Relaxed structures: Y7RuI12

In Y7RuI12, one I atom in 24 (site 1 of 2) was replaced by Se or Br. All runs used one cell of 40 atoms, in which the atoms and the lattice relaxed.

Br substituting for I (site 1 of 2) in Y7RuI12 (R-3), 1 in 24, spin-polarized, relaxed in PBEsol:
40
Lattice="7.6429 -4.4646 6.9305 -7.6469 -4.4164 6.9648 0.0438 -8.8413 -6.923" pbc="T T T"
Y -1.543 -10.38 -3.224
Y 2.14 -9.435 -3.229
Y -0.528 -6.714 -3.243
Br -4.02 -9.953 -1.855
I 3.082 -11.967 -1.764
I 1.192 -4.651 -1.762
Ru 0.014 -8.859 -1.727
Y -2.157 -8.332 -0.275
Y 0.575 -10.997 -0.209
Y 1.559 -7.327 -0.222
I 5.333 -12.65 1.595
I 0.6 -2.365 1.605
I 1.276 -13.51 1.729
I -5.851 -11.542 1.652
I -4.647 -7.584 1.669
I 3.428 -5.477 1.699
I -0.648 -6.511 1.826
I -1.754 -10.598 1.853
I 2.375 -9.511 1.866
Y -0.007 -8.864 3.627
I 0.631 -11.356 5.185
I -2.468 -8.159 5.198
I 1.844 -7.074 5.18
I 5.778 -6.279 5.24
I -1.165 -4.227 5.243
I -0.549 -15.148 5.297
I -3.416 -12.195 5.304
I 4.6 -10.218 5.252
I -5.094 -5.108 5.288
Y -1.556 -10.376 7.215
Y 2.098 -9.463 7.196
Y -0.519 -6.742 7.207
Ru 0.024 -8.853 8.734
I 4.237 -7.842 8.739
I -1.197 -13.047 8.777
I -3 -5.716 8.78
Y 0.557 -10.982 10.242
Y -2.075 -8.257 10.245
Y 1.611 -7.325 10.249
Y 0.012 -8.87 13.67
